Relaxed structures from a DFT study of a free-standing 1.31 nm diameter [111] nanowire of Al3Sc (Pm-3m); 56 atoms per repeat

They can include metastable forms, forms that only their symmetry keeps from distorting, and reference structures, such as a clean host or a free molecule. Many lattices were held, and may come from another functional.

A wire (42 Al and 14 Sc atoms), relaxed in PBEsol:
56
Lattice="7.0782 0 0 0 24.1 0 0 -12.05 20.8712" pbc="T F F"
Al 4.665 4.18 4.798
Al 2.427 5.832 4.838
Al 0.066 7.515 4.861
Al 4.766 6.716 5.942
Al 2.424 3.37 6.065
Sc 0.018 5.014 6.138
Sc 2.437 8.38 6.12
Sc 4.779 1.742 6.211
Al 0.07 9.856 6.188
Al 4.793 9.371 7.421
Al 2.367 0.905 7.55
Al 0.064 2.552 7.521
Al 4.714 4.263 7.539
Al 2.39 5.903 7.58
Al 0.055 7.5 7.611
Al 2.478 10.758 7.639
Sc 7.033 0.172 8.955
Al 4.66 1.707 8.992
Sc 2.358 3.494 9.033
Al 0 5.068 8.992
Sc 4.738 6.752 8.997
Al 2.394 8.389 8.989
Sc 0.036 9.984 9.012
Al 4.721 11.604 9.144
Al 2.308 0.877 10.431
Al 0.004 2.593 10.447
Al 4.714 4.262 10.419
Al 2.361 5.924 10.436
Al 7.073 7.56 10.444
Al 2.366 11.1 10.396
Al 4.716 9.222 10.452
Al 7.069 12.385 10.65
Al 0.066 0.189 11.769
Sc 4.71 1.775 11.82
Sc 2.333 8.384 11.818
Al 2.341 3.459 11.856
Sc 7.055 5.088 11.861
Al 4.706 6.763 11.871
Al 7.048 10.023 11.907
Sc 4.717 11.687 12.007
Al 2.299 1.063 13.185
Al 4.663 4.315 13.22
Al 2.337 5.931 13.273
Al 7.077 7.543 13.342
Al 7.045 2.467 13.386
Al 4.635 9.266 13.36
Al 2.329 10.886 13.357
Al 4.677 1.94 14.624
Sc 2.309 3.447 14.728
Sc 4.706 6.788 14.734
Sc 6.997 10.05 14.688
Al 2.292 8.429 14.803
Al 7.037 5.094 14.894
Al 4.686 4.269 15.978
Al 2.293 5.981 16.016
Al 0.05 7.612 16.088

A wire (42 Al and 14 Sc atoms), relaxed in r2SCAN:
56
Lattice="7.0782 0 0 0 24.1 0 0 -12.05 20.8712" pbc="T F F"
Al 4.639 4.17 4.77
Al 2.438 5.828 4.824
Al 0.058 7.523 4.851
Al 4.766 6.699 5.919
Al 2.435 3.375 6.066
Sc 0.018 5.001 6.113
Sc 2.449 8.392 6.097
Sc 4.785 1.724 6.183
Al 0.066 9.858 6.168
Al 4.798 9.396 7.417
Al 2.366 0.892 7.541
Al 0.064 2.54 7.524
Al 4.712 4.262 7.519
Al 2.391 5.903 7.566
Al 0.06 7.505 7.597
Al 2.495 10.768 7.63
Sc 7.03 0.139 8.954
Al 4.658 1.7 8.982
Sc 2.356 3.489 9.03
Al 7.076 5.068 8.986
Sc 4.738 6.755 8.992
Al 2.395 8.398 8.98
Sc 0.04 10.005 9.003
Al 4.709 11.621 9.143
Al 2.299 0.88 10.434
Al 4.713 4.254 10.423
Al 2.359 5.924 10.438
Al 7.07 7.568 10.444
Al 2.359 11.125 10.382
Al 0.007 2.573 10.458
Al 4.719 9.236 10.45
Al 7.062 12.408 10.648
Al 0.095 0.155 11.774
Sc 4.711 1.742 11.822
Sc 2.332 8.395 11.819
Al 2.338 3.446 11.864
Sc 7.053 5.085 11.867
Al 4.704 6.763 11.879
Al 7.045 10.049 11.912
Sc 4.708 11.723 12.016
Al 2.287 1.047 13.19
Al 4.654 4.307 13.231
Al 2.336 5.93 13.284
Al 7.045 2.436 13.382
Al 0.001 7.549 13.358
Al 4.642 9.274 13.353
Al 2.348 10.879 13.4
Al 4.681 1.936 14.637
Sc 6.994 10.069 14.716
Sc 2.296 3.434 14.751
Sc 4.707 6.799 14.762
Al 2.282 8.42 14.801
Al 7.037 5.113 14.917
Al 4.694 4.256 15.985
Al 2.278 5.985 16.03
Al 0.076 7.626 16.114
